Relaxed crystal structures

PrAgSb2 (P4/nmm), relaxed in r2SCAN+rVV10:
{"group": "P4/nmm", "origin": 2, "cell": {"a": 4.36, "c": 10.841}, "sites": [["Pr", "2c", 0.25, 0.25, 0.2637], ["Ag", "2a", 0.75, 0.25, 0], ["Sb", "2b", 0.75, 0.25, 0.5], ["Sb", "2c", 0.25, 0.25, 0.8291]]}

ErCuAs2 (P4/nmm), relaxed in r2SCAN+rVV10:
{"group": "P4/nmm", "origin": 2, "cell": {"a": 3.844, "c": 9.738}, "sites": [["Er", "2c", 0.25, 0.25, 0.2644], ["Cu", "2a", 0.75, 0.25, 0], ["As", "2b", 0.75, 0.25, 0.5], ["As", "2c", 0.25, 0.25, 0.8388]]}

PrAgAs2 (P4/nmm), relaxed in r2SCAN+rVV10:
{"group": "P4/nmm", "origin": 2, "cell": {"a": 4.041, "c": 10.667}, "sites": [["Pr", "2c", 0.25, 0.25, 0.2714], ["Ag", "2a", 0.75, 0.25, 0], ["As", "2b", 0.75, 0.25, 0.5], ["As", "2c", 0.25, 0.25, 0.826]]}

ErCuSb2 (P4/nmm), relaxed in r2SCAN+rVV10:
{"group": "P4/nmm", "origin": 2, "cell": {"a": 4.226, "c": 9.842}, "sites": [["Er", "2c", 0.25, 0.25, 0.2511], ["Cu", "2a", 0.75, 0.25, 0], ["Sb", "2b", 0.75, 0.25, 0.5], ["Sb", "2c", 0.25, 0.25, 0.8387]]}

ErAgSb2 (P4/nmm), relaxed in r2SCAN+rVV10:
{"group": "P4/nmm", "origin": 2, "cell": {"a": 4.24, "c": 10.545}, "sites": [["Er", "2c", 0.25, 0.25, 0.2666], ["Ag", "2a", 0.75, 0.25, 0], ["Sb", "2b", 0.75, 0.25, 0.5], ["Sb", "2c", 0.25, 0.25, 0.8162]]}

PrCuSb2 (P4/nmm), relaxed in r2SCAN+rVV10:
{"group": "P4/nmm", "origin": 2, "cell": {"a": 4.32, "c": 10.332}, "sites": [["Pr", "2c", 0.25, 0.25, 0.2505], ["Cu", "2a", 0.75, 0.25, 0], ["Sb", "2b", 0.75, 0.25, 0.5], ["Sb", "2c", 0.25, 0.25, 0.852]]}

ErAgAs2 (P4/nmm), relaxed in r2SCAN+rVV10:
{"group": "P4/nmm", "origin": 2, "cell": {"a": 3.908, "c": 10.337}, "sites": [["Er", "2c", 0.25, 0.25, 0.2766], ["Ag", "2a", 0.75, 0.25, 0], ["As", "2b", 0.75, 0.25, 0.5], ["As", "2c", 0.25, 0.25, 0.8112]]}

PrCuAs2 (P4/nmm), relaxed in r2SCAN+rVV10:
{"group": "P4/nmm", "origin": 2, "cell": {"a": 3.965, "c": 10.208}, "sites": [["Pr", "2c", 0.25, 0.25, 0.2611], ["Cu", "2a", 0.75, 0.25, 0], ["As", "2b", 0.75, 0.25, 0.5], ["As", "2c", 0.25, 0.25, 0.8538]]}
